Relaxed structures from a DFT study of these cases:
- the reaction OH* + BuPO3H2 → O2P(OH)Bu* + H2O (BuPO3H2 = butylphosphonic acid) on amorphous SiO2 with 4.1 OH per nm²
- the reaction BuPO3H2 → O2P(OH)Bu* + H* (by O-H scission, opening one of the surface's Si-O bonds; BuPO3H2 = butylphosphonic acid) on amorphous SiO2 with 4.1 OH per nm²
- butylphosphonic acid adsorbed on amorphous SiO2 with 4.1 OH per nm²

They can include metastable forms and reference structures, such as a clean host or a free molecule. Learned potentials proposed many of the starting structures, and made any amorphous part.

A slab (C4H23O63PSi29), relaxed in r2SCAN+rVV10 with the first 34 atoms held:
120
Lattice="12.0481 0 0 -0.1842 12.0409 0 0 0 32.5" pbc="T T F"
H 6.495 8.504 6
H 1.397 2.37 6.221
H 5.891 4.253 6.189
H 11.44 11.547 6.236
O 0.269 11.59 6.618
O 0.771 2.226 6.933
O 8.161 3.645 7.092
H 10.634 4.226 7.212
Si 6.606 3.958 7.436
Si 6.571 8.685 7.449
Si 0.771 0.764 7.654
O 7.192 10.182 7.744
H 2.94 4.14 7.884
Si 9.444 3.98 8.027
O 5.941 2.668 8.148
O 7.549 7.546 8.092
O 5.076 8.57 8.086
O 2.237 0.405 8.21
O 6.488 5.182 8.481
O 9.145 0.083 8.704
O 11.695 0.874 8.784
O 9.067 5.368 8.81
O 3.884 10.753 8.875
O 9.703 2.679 8.951
Si 7.654 6.183 8.968
Si 7.948 10.878 9
Si 3.326 0.06 9.346
Si 10.2 1.178 9.301
Si 4.285 9.267 9.312
O 8.806 9.659 9.647
O 2.968 8.441 9.835
O 6.863 11.426 10.101
O 5.329 9.28 10.562
O 2.308 11.819 10.685
Si 3.019 4.295 9.329
O 3.016 5.892 9.454
O 4.47 1.165 9.66
Si 5.366 2.514 9.668
O 4.388 3.749 9.989
O 1.814 3.589 10.156
O 7.329 6.416 10.538
Si 2.855 7.018 10.57
O 6.532 2.618 10.804
O 10.363 1.103 10.901
Si 9.202 9.477 11.214
O 1.415 6.768 11.281
O 10.686 10.009 11.503
O 11.741 3.291 11.557
O 4.141 7.025 11.572
Si 1.31 3.309 11.671
O 9.013 7.962 11.709
Si 7.112 11.494 11.705
O 9.045 3.191 11.756
Si 10.456 2.379 11.904
Si 4.971 8.396 11.911
O 7.976 0.865 12.035
Si 7.617 2.438 11.999
Si 7.671 7.08 11.966
Si 2.024 0.275 12.149
O 8.181 10.362 12.101
O 1.952 1.91 12.224
O 0.355 11.768 12.42
O 6.418 7.991 12.486
O 1.735 4.562 12.65
O 5.872 11.333 12.73
Si 1.204 6.111 12.756
Si 11.423 10.565 12.829
O 3.988 9.243 12.865
O 7.967 6.054 13.171
O 2.808 11.619 13.244
O 10.711 1.839 13.393
O 11.757 6.096 13.385
O 0.195 9.29 13.39
O 7.136 2.772 13.507
O 1.99 7.186 13.704
O 10.352 11.225 13.884
Si 3.389 10.278 13.957
Si 1.178 8.447 14.375
Si 5.962 11.294 14.383
Si 10.303 0.703 14.463
H 8.044 10.468 14.539
H 3.107 3.59 14.684
Si 8.294 6.476 14.723
O 9.763 7.185 14.741
O 8.763 0.99 14.841
H 4.209 6.015 14.85
O 6.233 0.75 14.947
Si 7.383 1.882 14.871
Si 11.238 6.558 14.881
O 2.273 9.522 14.867
O 7.154 10.293 14.867
O 4.589 10.678 14.944
H 7.123 8.384 15.113
O 7.184 7.446 15.352
O 0.203 7.719 15.449
H 1.085 0.738 15.614
O 8.388 5.129 15.635
O 11.29 0.835 15.745
O 1.972 1.158 15.675
C 3.21 3.548 15.772
H 9.303 4.976 15.943
O 11.107 5.305 15.888
C 4.277 5.871 15.934
H 11.481 1.76 16.024
H 4.151 3.036 15.999
H 7.561 3.739 16.045
H 11.752 4.565 16.003
H 5.249 5.405 16.128
O 7.255 2.815 16.159
H 2.195 5.414 16.172
O 0.503 3.138 16.285
H 4.924 7.919 16.27
P 1.88 2.555 16.399
C 3.161 4.946 16.399
H 3.198 7.653 16.537
C 4.19 7.211 16.651
H 3.206 4.853 17.488
H 4.372 7.089 17.721
O 2.285 2.333 17.921
H 1.526 2.225 18.504

A slab (C4H23O63PSi29), relaxed in r2SCAN+rVV10 with the first 34 atoms held:
120
Lattice="12.0481 0 0 -0.1842 12.0409 0 0 0 32.5" pbc="T T F"
H 6.495 8.504 6
H 1.397 2.37 6.221
H 5.891 4.253 6.189
H 11.44 11.547 6.236
O 0.269 11.59 6.618
O 0.771 2.226 6.933
O 8.161 3.645 7.092
H 10.634 4.226 7.212
Si 6.606 3.958 7.436
Si 6.571 8.685 7.449
Si 0.771 0.764 7.654
O 7.192 10.182 7.744
H 2.94 4.14 7.884
Si 9.444 3.98 8.027
O 5.941 2.668 8.148
O 7.549 7.546 8.092
O 5.076 8.57 8.086
O 2.237 0.405 8.21
O 6.488 5.182 8.481
O 9.145 0.083 8.704
O 11.695 0.874 8.784
O 9.067 5.368 8.81
O 3.884 10.753 8.875
O 9.703 2.679 8.951
Si 7.654 6.183 8.968
Si 7.948 10.878 9
Si 3.326 0.06 9.346
Si 10.2 1.178 9.301
Si 4.285 9.267 9.312
O 8.806 9.659 9.647
O 2.968 8.441 9.835
O 6.863 11.426 10.101
O 5.329 9.28 10.562
O 2.308 11.819 10.685
Si 3.029 4.308 9.325
O 3.05 5.904 9.438
O 4.471 1.164 9.659
Si 5.368 2.512 9.668
O 4.385 3.742 9.992
O 1.81 3.637 10.163
O 7.331 6.418 10.536
Si 2.87 7.015 10.567
O 6.534 2.621 10.8
O 10.363 1.103 10.901
Si 9.204 9.479 11.216
O 1.433 6.727 11.274
O 11.737 3.292 11.548
O 10.686 10.016 11.508
O 4.149 7.027 11.575
Si 1.302 3.308 11.662
O 9.018 7.963 11.707
Si 7.112 11.497 11.705
O 9.045 3.192 11.758
Si 10.453 2.378 11.905
Si 4.979 8.398 11.914
O 7.976 0.868 12.03
Si 7.615 2.441 11.999
Si 7.676 7.081 11.965
Si 2.027 0.278 12.148
O 8.183 10.366 12.104
O 1.962 1.919 12.205
O 0.349 11.791 12.407
O 6.428 7.999 12.483
O 1.717 4.542 12.694
O 5.872 11.337 12.73
Si 1.192 6.115 12.761
Si 11.432 10.579 12.826
O 4 9.241 12.874
O 7.961 6.052 13.167
O 2.805 11.602 13.233
O 10.721 1.842 13.393
O 11.739 6.115 13.37
O 0.228 9.314 13.372
O 7.131 2.776 13.503
O 1.982 7.184 13.703
O 10.372 11.234 13.895
Si 3.391 10.275 13.962
H 2.501 3.8 14.256
Si 1.179 8.454 14.375
Si 5.962 11.298 14.383
Si 10.3 0.711 14.467
H 8.021 10.414 14.48
Si 8.271 6.471 14.725
O 9.731 7.205 14.731
O 8.758 0.99 14.821
O 6.238 0.753 14.948
Si 7.384 1.887 14.866
Si 11.21 6.583 14.869
O 2.29 9.506 14.88
O 7.145 10.287 14.863
O 4.584 10.696 14.949
O 2.862 3.531 15.122
H 7.053 8.344 15.138
O 1.852 1.235 15.358
O 7.135 7.405 15.36
O 0.175 7.745 15.43
H 0.953 0.845 15.462
O 8.398 5.122 15.626
O 11.262 0.86 15.767
H 9.319 4.98 15.924
O 11.09 5.33 15.87
P 1.905 2.671 16.024
H 7.58 3.746 16.041
H 11.745 4.59 15.972
H 11.431 1.781 16.063
O 7.289 2.815 16.158
O 0.517 3.216 16.171
H 4.833 2.347 16.836
H 3.968 0.823 16.87
C 4.128 1.754 17.423
C 2.8 2.505 17.552
H 2.94 3.508 17.966
H 6.781 1.2 18.107
H 5.669 11.739 18.111
H 2.117 1.976 18.227
C 6.027 0.631 18.653
C 4.737 1.43 18.782
H 4.926 2.36 19.328
H 4.008 0.867 19.376
H 6.437 0.377 19.632

A slab (C4H23O63PSi29), relaxed in r2SCAN+rVV10 with the first 34 atoms held:
120
Lattice="12.0481 0 0 -0.1842 12.0409 0 0 0 32.5" pbc="T T F"
H 6.495 8.504 6
H 1.397 2.37 6.221
H 5.891 4.253 6.189
H 11.44 11.547 6.236
O 0.269 11.59 6.618
O 0.771 2.226 6.933
O 8.161 3.645 7.092
H 10.634 4.226 7.212
Si 6.606 3.958 7.436
Si 6.571 8.685 7.449
Si 0.771 0.764 7.654
O 7.192 10.182 7.744
H 2.94 4.14 7.884
Si 9.444 3.98 8.027
O 5.941 2.668 8.148
O 7.549 7.546 8.092
O 5.076 8.57 8.086
O 2.237 0.405 8.21
O 6.488 5.182 8.481
O 9.145 0.083 8.704
O 11.695 0.874 8.784
O 9.067 5.368 8.81
O 3.884 10.753 8.875
O 9.703 2.679 8.951
Si 7.654 6.183 8.968
Si 7.948 10.878 9
Si 3.326 0.06 9.346
Si 10.2 1.178 9.301
Si 4.285 9.267 9.312
O 8.806 9.659 9.647
O 2.968 8.441 9.835
O 6.863 11.426 10.101
O 5.329 9.28 10.562
O 2.308 11.819 10.685
Si 3.017 4.295 9.326
O 3.033 5.892 9.441
O 4.471 1.162 9.658
Si 5.363 2.513 9.666
O 4.382 3.743 9.991
O 1.804 3.6 10.148
O 7.331 6.413 10.539
Si 2.858 7.014 10.557
O 6.524 2.616 10.804
O 10.356 1.107 10.901
O 1.407 6.768 11.243
Si 9.193 9.481 11.221
O 11.732 3.294 11.548
O 10.666 10.025 11.535
O 4.137 7.021 11.569
O 9.032 3.199 11.738
Si 1.301 3.311 11.664
O 9.011 7.962 11.712
Si 7.105 11.497 11.705
Si 10.444 2.388 11.899
Si 4.974 8.388 11.906
O 7.97 0.866 12.038
Si 7.612 2.44 11.994
Si 7.675 7.075 11.967
Si 2.005 0.277 12.142
O 8.157 10.352 12.105
O 1.948 1.912 12.202
O 0.333 11.785 12.408
O 6.416 7.978 12.49
O 1.725 4.573 12.632
Si 1.185 6.117 12.715
O 5.858 11.345 12.727
O 4.003 9.236 12.872
Si 11.396 10.6 12.861
O 7.973 6.048 13.173
O 2.779 11.596 13.237
O 11.729 6.123 13.322
O 10.672 1.874 13.397
O 0.172 9.325 13.429
O 7.129 2.776 13.502
O 1.966 7.192 13.667
Si 3.371 10.263 13.949
O 10.335 11.273 13.911
Si 1.159 8.442 14.369
Si 5.939 11.306 14.375
Si 10.3 0.759 14.504
H 8.023 10.507 14.594
Si 8.295 6.441 14.732
H 3.41 4.553 14.754
Si 11.244 6.524 14.845
O 9.763 7.145 14.773
O 6.178 0.774 14.937
O 8.729 0.989 14.853
Si 7.362 1.888 14.869
O 2.282 9.485 14.87
O 7.123 10.315 14.884
O 4.557 10.708 14.941
H 7.084 8.322 15.129
O 2.877 1.713 15.221
H 3.796 1.45 15.385
H 4.044 6.983 15.384
O 7.177 7.391 15.38
O 0.2 7.681 15.436
O 8.397 5.083 15.628
O 0.913 3.163 15.707
O 11.251 0.966 15.781
H 11.827 1.757 15.76
C 3.448 4.313 15.822
H 11.862 4.505 15.758
O 11.177 5.212 15.788
H 9.316 4.891 15.894
H 4.462 3.953 16.034
P 2.342 2.942 16.065
H 7.532 3.73 16.063
O 7.18 2.819 16.155
C 4.114 6.668 16.432
H 2.104 5.883 16.475
H 5.133 6.294 16.564
C 3.124 5.538 16.681
H 4.562 8.676 17.117
H 2.863 8.235 17.271
C 3.884 7.855 17.356
O 2.557 2.586 17.6
H 3.149 5.254 17.738
H 1.882 1.996 17.957
H 4.049 7.572 18.398

A slab (C4H23O63PSi29), relaxed in r2SCAN+rVV10 with the first 34 atoms held:
120
Lattice="12.0481 0 0 -0.1842 12.0409 0 0 0 32.5" pbc="T T F"
H 6.495 8.504 6
H 1.397 2.37 6.221
H 5.891 4.253 6.189
H 11.44 11.547 6.236
O 0.269 11.59 6.618
O 0.771 2.226 6.933
O 8.161 3.645 7.092
H 10.634 4.226 7.212
Si 6.606 3.958 7.436
Si 6.571 8.685 7.449
Si 0.771 0.764 7.654
O 7.192 10.182 7.744
H 2.94 4.14 7.884
Si 9.444 3.98 8.027
O 5.941 2.668 8.148
O 7.549 7.546 8.092
O 5.076 8.57 8.086
O 2.237 0.405 8.21
O 6.488 5.182 8.481
O 9.145 0.083 8.704
O 11.695 0.874 8.784
O 9.067 5.368 8.81
O 3.884 10.753 8.875
O 9.703 2.679 8.951
Si 7.654 6.183 8.968
Si 7.948 10.878 9
Si 3.326 0.06 9.346
Si 10.2 1.178 9.301
Si 4.285 9.267 9.312
O 8.806 9.659 9.647
O 2.968 8.441 9.835
O 6.863 11.426 10.101
O 5.329 9.28 10.562
O 2.308 11.819 10.685
Si 3.034 4.33 9.307
O 3.171 5.933 9.346
O 4.464 1.163 9.647
Si 5.339 2.516 9.648
O 4.382 3.754 9.997
O 1.805 3.656 10.099
O 7.327 6.418 10.543
Si 2.918 6.978 10.526
O 6.512 2.595 10.757
O 10.309 1.136 10.917
Si 9.19 9.507 11.233
O 1.619 6.491 11.295
O 11.7 3.326 11.382
O 4.233 7.011 11.536
Si 1.271 3.357 11.609
O 8.967 3.251 11.667
O 9.02 7.98 11.704
O 10.637 10.053 11.666
Si 7.086 11.526 11.702
Si 10.41 2.493 11.831
Si 4.992 8.425 11.912
Si 7.57 2.475 11.962
Si 7.689 7.097 11.955
Si 1.957 0.303 12.117
O 7.925 0.898 12.098
O 1.898 1.925 12.126
O 8.118 10.359 12.095
O 0.266 11.859 12.418
H 4.715 5.586 12.517
O 6.431 7.99 12.507
O 1.676 4.49 12.653
O 5.815 11.351 12.687
O 3.966 9.236 12.839
Si 1.333 6.166 12.915
Si 11.188 10.858 12.966
O 1.104 7.874 13.087
O 8.016 6.072 13.164
O 2.735 11.627 13.221
O 10.624 2.173 13.397
O 7.01 2.896 13.419
O 4.789 5.087 13.363
O -0.075 5.806 13.747
O 9.999 11.659 13.753
Si 3.321 10.272 13.913
O 2.616 6.244 14.083
O 11.763 9.871 14.09
Si 5.894 11.355 14.334
Si 0.848 8.753 14.381
Si 10.14 1.081 14.47
P 3.996 5.783 14.513
H 8.013 10.654 14.475
Si 8.406 6.464 14.693
Si 7.164 2.075 14.825
H 3.945 2.746 14.802
O 9.87 7.132 14.773
O 2.199 9.544 14.815
O 7.147 10.432 14.846
O 6.131 0.831 14.862
O 4.542 10.692 14.891
O 8.645 1.417 14.965
H 2.336 3.416 14.971
Si 11.359 6.529 15.048
O 4.7 7.09 14.974
H 5.69 7.121 15.111
H 7.294 8.436 15.104
O 7.274 7.481 15.301
C 3.287 3.276 15.497
O 0.256 7.761 15.544
O 8.392 5.129 15.626
O 11.183 1.188 15.707
H 1.679 1.07 15.826
C 3.91 4.629 15.848
H 3.344 0.482 15.893
H 7.301 3.866 16.05
O 6.793 3.032 16.062
H 9.25 4.997 16.072
H 4.924 4.484 16.232
H 11.696 4.64 16.203
O 11.123 5.411 16.23
H 11.21 0.483 16.355
C 2.582 1.037 16.439
H 3.337 5.143 16.628
C 3.08 2.439 16.755
H 2.356 0.479 17.35
H 4.026 2.383 17.303
H 2.37 2.956 17.413

A slab (C4H23O63PSi29), relaxed in r2SCAN+rVV10 with the first 34 atoms held:
120
Lattice="12.0481 0 0 -0.1842 12.0409 0 0 0 32.5" pbc="T T F"
H 6.495 8.504 6
H 1.397 2.37 6.221
H 5.891 4.253 6.189
H 11.44 11.547 6.236
O 0.269 11.59 6.618
O 0.771 2.226 6.933
O 8.161 3.645 7.092
H 10.634 4.226 7.212
Si 6.606 3.958 7.436
Si 6.571 8.685 7.449
Si 0.771 0.764 7.654
O 7.192 10.182 7.744
H 2.94 4.14 7.884
Si 9.444 3.98 8.027
O 5.941 2.668 8.148
O 7.549 7.546 8.092
O 5.076 8.57 8.086
O 2.237 0.405 8.21
O 6.488 5.182 8.481
O 9.145 0.083 8.704
O 11.695 0.874 8.784
O 9.067 5.368 8.81
O 3.884 10.753 8.875
O 9.703 2.679 8.951
Si 7.654 6.183 8.968
Si 7.948 10.878 9
Si 3.326 0.06 9.346
Si 10.2 1.178 9.301
Si 4.285 9.267 9.312
O 8.806 9.659 9.647
O 2.968 8.441 9.835
O 6.863 11.426 10.101
O 5.329 9.28 10.562
O 2.308 11.819 10.685
Si 3.022 4.295 9.328
O 3.024 5.892 9.451
O 4.47 1.164 9.66
Si 5.367 2.513 9.668
O 4.389 3.747 9.991
O 1.815 3.59 10.153
O 7.331 6.417 10.538
Si 2.856 7.016 10.567
O 6.534 2.615 10.801
O 10.363 1.104 10.901
Si 9.201 9.477 11.215
O 1.413 6.762 11.27
O 10.683 10.014 11.504
O 11.742 3.293 11.555
O 4.139 7.025 11.573
Si 1.311 3.309 11.669
O 9.012 7.964 11.711
Si 7.11 11.495 11.704
O 9.044 3.191 11.757
Si 10.457 2.381 11.904
Si 4.97 8.396 11.911
O 7.975 0.865 12.04
Si 7.616 2.439 11.999
Si 7.671 7.08 11.967
Si 2.024 0.275 12.149
O 8.178 10.362 12.102
O 1.951 1.911 12.224
O 0.356 11.766 12.424
O 6.416 7.988 12.488
O 1.74 4.563 12.646
Si 1.205 6.111 12.747
O 5.868 11.332 12.726
Si 11.416 10.569 12.833
O 3.988 9.245 12.865
O 7.97 6.055 13.173
O 2.813 11.623 13.243
O 10.714 1.842 13.393
O 11.761 6.088 13.382
O 0.177 9.292 13.402
O 7.128 2.776 13.503
O 1.986 7.196 13.686
O 10.341 11.233 13.881
Si 3.387 10.28 13.956
Si 1.174 8.449 14.373
Si 5.961 11.292 14.378
Si 10.297 0.71 14.465
H 8.034 10.442 14.48
H 3.077 3.51 14.636
H 4.093 5.916 14.656
Si 8.305 6.468 14.725
O 9.776 7.17 14.747
O 8.76 1.011 14.846
O 6.23 0.748 14.941
Si 7.373 1.887 14.87
Si 11.251 6.543 14.882
O 2.267 9.527 14.861
O 7.158 10.294 14.857
O 4.589 10.677 14.944
H 7.137 8.378 15.13
O 7.205 7.439 15.365
O 0.213 7.706 15.45
H 1.059 0.705 15.637
O 8.395 5.115 15.629
O 11.283 0.835 15.747
O 1.962 1.083 15.729
C 3.231 3.472 15.718
C 4.271 5.813 15.732
H 5.271 5.383 15.846
H 4.173 2.946 15.904
H 9.306 4.955 15.941
O 11.126 5.285 15.884
H 4.829 7.909 15.909
H 11.492 1.758 16.023
H 11.775 4.552 16
H 7.543 3.738 16.052
O 7.224 2.817 16.157
H 2.241 5.327 16.211
O 0.535 3.104 16.284
C 3.233 4.875 16.332
P 1.907 2.51 16.401
C 4.204 7.174 16.41
H 3.179 7.55 16.426
H 3.4 4.795 17.41
H 4.542 7.107 17.446
O 2.355 2.342 17.915
H 1.645 2.064 18.504

A slab (C4H23O63PSi29), relaxed in r2SCAN+rVV10 with the first 34 atoms held:
120
Lattice="12.0481 0 0 -0.1842 12.0409 0 0 0 32.5" pbc="T T F"
H 6.495 8.504 6
H 1.397 2.37 6.221
H 5.891 4.253 6.189
H 11.44 11.547 6.236
O 0.269 11.59 6.618
O 0.771 2.226 6.933
O 8.161 3.645 7.092
H 10.634 4.226 7.212
Si 6.606 3.958 7.436
Si 6.571 8.685 7.449
Si 0.771 0.764 7.654
O 7.192 10.182 7.744
H 2.94 4.14 7.884
Si 9.444 3.98 8.027
O 5.941 2.668 8.148
O 7.549 7.546 8.092
O 5.076 8.57 8.086
O 2.237 0.405 8.21
O 6.488 5.182 8.481
O 9.145 0.083 8.704
O 11.695 0.874 8.784
O 9.067 5.368 8.81
O 3.884 10.753 8.875
O 9.703 2.679 8.951
Si 7.654 6.183 8.968
Si 7.948 10.878 9
Si 3.326 0.06 9.346
Si 10.2 1.178 9.301
Si 4.285 9.267 9.312
O 8.806 9.659 9.647
O 2.968 8.441 9.835
O 6.863 11.426 10.101
O 5.329 9.28 10.562
O 2.308 11.819 10.685
Si 3.019 4.296 9.327
O 3.03 5.893 9.453
O 4.469 1.163 9.659
Si 5.366 2.513 9.67
O 4.385 3.745 9.989
O 1.805 3.6 10.145
O 7.317 6.417 10.537
Si 2.85 7.018 10.565
O 6.518 2.61 10.818
O 10.353 1.105 10.9
Si 9.185 9.471 11.22
O 1.398 6.782 11.251
O 11.716 3.309 11.522
O 10.663 10.002 11.523
O 4.122 7.032 11.585
O 9.025 3.195 11.742
Si 1.282 3.322 11.655
O 8.993 7.956 11.714
Si 7.103 11.494 11.707
Si 10.44 2.391 11.892
Si 4.958 8.402 11.909
O 7.97 0.86 12.046
Si 7.608 2.433 12.013
Si 7.652 7.076 11.97
Si 1.984 0.285 12.128
O 8.158 10.351 12.104
O 1.915 1.915 12.196
O 0.318 11.776 12.371
O 6.397 7.986 12.497
O 1.699 4.579 12.631
Si 1.167 6.126 12.721
O 5.855 11.334 12.726
O 3.962 9.275 12.835
Si 11.396 10.586 12.839
O 7.945 6.046 13.174
O 11.709 6.146 13.321
O 2.73 11.648 13.294
O 10.704 1.871 13.38
O 0.194 9.325 13.398
O 7.149 2.762 13.528
O 1.958 7.184 13.685
Si 3.36 10.28 13.947
O 10.348 11.26 13.898
Si 1.156 8.448 14.367
Si 5.954 11.284 14.377
Si 10.347 0.75 14.489
H 8.017 10.432 14.587
Si 8.266 6.441 14.733
H 3.357 4.786 14.809
Si 11.212 6.557 14.838
O 9.727 7.169 14.762
O 8.799 1.007 14.879
H 2.744 1.143 14.926
Si 7.404 1.871 14.894
O 2.277 9.494 14.87
O 7.111 10.245 14.861
O 4.555 10.705 14.929
O 6.268 0.724 14.956
O 3.083 2.043 15.019
H 7.04 8.304 15.141
O 7.133 7.37 15.385
O 0.169 7.715 15.427
O 8.395 5.085 15.625
H 3.885 7.154 15.59
O 11.374 0.924 15.717
O 0.88 3.244 15.703
H 11.845 1.779 15.754
H 11.841 4.544 15.75
O 11.152 5.251 15.79
C 3.374 4.473 15.858
H 9.319 4.905 15.885
P 2.334 3.036 15.982
H 7.553 3.716 16.08
H 4.393 4.133 16.072
O 7.234 2.796 16.183
H 1.945 5.937 16.573
C 3.914 6.812 16.631
C 2.972 5.621 16.784
H 4.943 6.486 16.807
O 2.538 2.419 17.436
H 2.53 8.284 17.429
H 4.21 8.817 17.399
C 3.563 7.956 17.57
H 2.986 5.276 17.823
H 1.73 2.441 17.96
H 3.675 7.651 18.613

A slab (H12O60Si29), relaxed in r2SCAN+rVV10 with the first 34 atoms held:
101
Lattice="12.0481 0 0 -0.1842 12.0409 0 0 0 32.5" pbc="T T F"
H 6.495 8.504 6
H 1.397 2.37 6.221
H 5.891 4.253 6.189
H 11.44 11.547 6.236
O 0.269 11.59 6.618
O 0.771 2.226 6.933
O 8.161 3.645 7.092
H 10.634 4.226 7.212
Si 6.606 3.958 7.436
Si 6.571 8.685 7.449
Si 0.771 0.764 7.654
O 7.192 10.182 7.744
H 2.94 4.14 7.884
Si 9.444 3.98 8.027
O 5.941 2.668 8.148
O 7.549 7.546 8.092
O 5.076 8.57 8.086
O 2.237 0.405 8.21
O 6.488 5.182 8.481
O 9.145 0.083 8.704
O 11.695 0.874 8.784
O 9.067 5.368 8.81
O 3.884 10.753 8.875
O 9.703 2.679 8.951
Si 7.654 6.183 8.968
Si 7.948 10.878 9
Si 3.326 0.06 9.346
Si 10.2 1.178 9.301
Si 4.285 9.267 9.312
O 8.806 9.659 9.647
O 2.968 8.441 9.835
O 6.863 11.426 10.101
O 5.329 9.28 10.562
O 2.308 11.819 10.685
Si 3.014 4.295 9.331
O 3.013 5.891 9.457
O 4.472 1.164 9.661
Si 5.366 2.515 9.67
O 4.383 3.746 9.989
O 1.805 3.597 10.16
O 7.321 6.42 10.536
Si 2.853 7.019 10.57
O 6.531 2.626 10.809
O 10.348 1.089 10.902
Si 9.199 9.472 11.214
O 1.41 6.784 11.278
O 10.687 9.991 11.494
O 11.73 3.265 11.56
O 4.136 7.027 11.575
Si 1.298 3.308 11.674
O 9 7.96 11.715
Si 7.107 11.489 11.705
O 9.046 3.175 11.784
Si 10.452 2.351 11.922
Si 4.96 8.401 11.91
O 7.959 0.862 12.041
Si 7.608 2.436 12.011
Si 7.653 7.084 11.965
Si 2.015 0.281 12.143
O 8.184 10.364 12.103
O 1.954 1.914 12.22
O 0.339 11.781 12.37
O 6.407 8.001 12.49
O 1.685 4.57 12.653
Si 1.177 6.121 12.744
O 5.864 11.315 12.725
O 3.963 9.255 12.846
Si 11.433 10.569 12.804
O 7.934 6.051 13.169
O 11.711 6.148 13.345
O 2.769 11.622 13.268
O 10.722 1.807 13.411
O 0.236 9.308 13.352
O 7.125 2.765 13.521
O 1.965 7.167 13.72
O 10.375 11.216 13.871
Si 3.371 10.275 13.957
Si 1.176 8.454 14.365
Si 5.952 11.278 14.377
Si 10.291 0.676 14.481
H 8.018 10.416 14.503
Si 8.23 6.464 14.727
O 8.738 0.941 14.817
Si 11.193 6.615 14.832
O 9.698 7.183 14.75
O 6.218 0.732 14.943
Si 7.375 1.855 14.87
O 2.285 9.497 14.883
O 7.135 10.268 14.862
O 4.576 10.67 14.938
H 7.025 8.344 15.134
O 7.106 7.407 15.366
O 0.151 7.761 15.421
O 8.339 5.114 15.631
O 11.203 0.807 15.811
O 11.113 5.329 15.838
H 9.241 4.938 15.941
H 7.528 3.706 16.061
H 11.907 4.838 16.058
O 7.321 2.758 16.184
H 10.79 1.135 16.611

A slab (C4H23O63PSi29), relaxed in r2SCAN+rVV10 with the first 34 atoms held:
120
Lattice="12.0481 0 0 -0.1842 12.0409 0 0 0 32.5" pbc="T T F"
H 6.495 8.504 6
H 1.397 2.37 6.221
H 5.891 4.253 6.189
H 11.44 11.547 6.236
O 0.269 11.59 6.618
O 0.771 2.226 6.933
O 8.161 3.645 7.092
H 10.634 4.226 7.212
Si 6.606 3.958 7.436
Si 6.571 8.685 7.449
Si 0.771 0.764 7.654
O 7.192 10.182 7.744
H 2.94 4.14 7.884
Si 9.444 3.98 8.027
O 5.941 2.668 8.148
O 7.549 7.546 8.092
O 5.076 8.57 8.086
O 2.237 0.405 8.21
O 6.488 5.182 8.481
O 9.145 0.083 8.704
O 11.695 0.874 8.784
O 9.067 5.368 8.81
O 3.884 10.753 8.875
O 9.703 2.679 8.951
Si 7.654 6.183 8.968
Si 7.948 10.878 9
Si 3.326 0.06 9.346
Si 10.2 1.178 9.301
Si 4.285 9.267 9.312
O 8.806 9.659 9.647
O 2.968 8.441 9.835
O 6.863 11.426 10.101
O 5.329 9.28 10.562
O 2.308 11.819 10.685
Si 3.016 4.305 9.306
O 3.083 5.906 9.395
O 4.464 1.159 9.649
Si 5.335 2.516 9.644
O 4.36 3.739 9.993
O 1.777 3.593 10.061
O 7.322 6.424 10.535
Si 2.946 6.993 10.548
O 6.524 2.609 10.726
O 10.33 1.166 10.921
O 1.595 6.606 11.335
Si 9.166 9.509 11.25
O 11.713 3.363 11.441
O 4.227 7.034 11.547
Si 1.279 3.272 11.57
O 8.967 3.27 11.663
O 9.009 7.977 11.701
Si 7.071 11.547 11.703
O 10.6 10.04 11.762
Si 10.404 2.516 11.851
Si 4.993 8.421 11.928
Si 7.557 2.505 11.951
Si 7.672 7.095 11.951
Si 1.933 0.25 12.112
O 7.911 0.925 12.092
O 1.891 1.866 12.109
O 8.093 10.371 12.095
O 0.228 11.858 12.413
O 6.446 8.016 12.509
O 1.81 4.36 12.645
O 5.796 11.385 12.686
H 2.765 4.287 12.945
Si 1.274 6.692 12.91
O 3.97 9.244 12.87
O 0.979 8.306 13.012
Si 11.105 10.94 13.016
O 8.012 6.054 13.142
O 2.702 11.604 13.225
O 10.617 2.217 13.422
O 6.966 2.962 13.378
O -0.066 6.031 13.566
O 4.187 4.673 13.659
O 9.9 11.771 13.728
Si 3.336 10.285 13.938
O 2.494 6.534 13.993
O 11.694 10.114 14.278
Si 5.883 11.423 14.336
Si 10.052 1.166 14.511
P 3.755 5.778 14.548
Si 0.781 8.99 14.458
H 8.009 10.738 14.522
Si 8.414 6.395 14.676
O 4.72 7 14.724
O 9.852 7.131 14.746
O 6.079 0.91 14.825
Si 7.075 2.181 14.809
O 2.201 9.623 14.894
O 7.133 10.521 14.869
O 4.538 10.751 14.907
O 8.575 1.567 14.979
Si 11.363 6.6 14.962
H 5.662 6.898 14.993
H 1.618 1.499 15.068
H 3.768 2.72 15.123
H 7.246 8.293 15.165
H 1.661 4.058 15.314
O 7.271 7.342 15.359
O 8.481 5.023 15.545
O 0.233 7.844 15.482
H 11.875 0.931 15.807
H 2.815 0.539 15.941
O 10.949 1.178 15.854
C 2.238 1.463 15.972
C 3.149 2.681 16.022
O 6.639 3.128 16.03
H 9.344 4.865 15.96
H 7.193 3.925 16.085
H 11.954 4.764 16.128
O 11.243 5.409 16.068
C 2.369 3.986 16.153
C 3.273 5.23 16.185
H 4.188 5.01 16.745
H 2.79 6.081 16.673
H 1.589 1.425 16.853
H 3.84 2.594 16.865
H 1.781 3.957 17.079
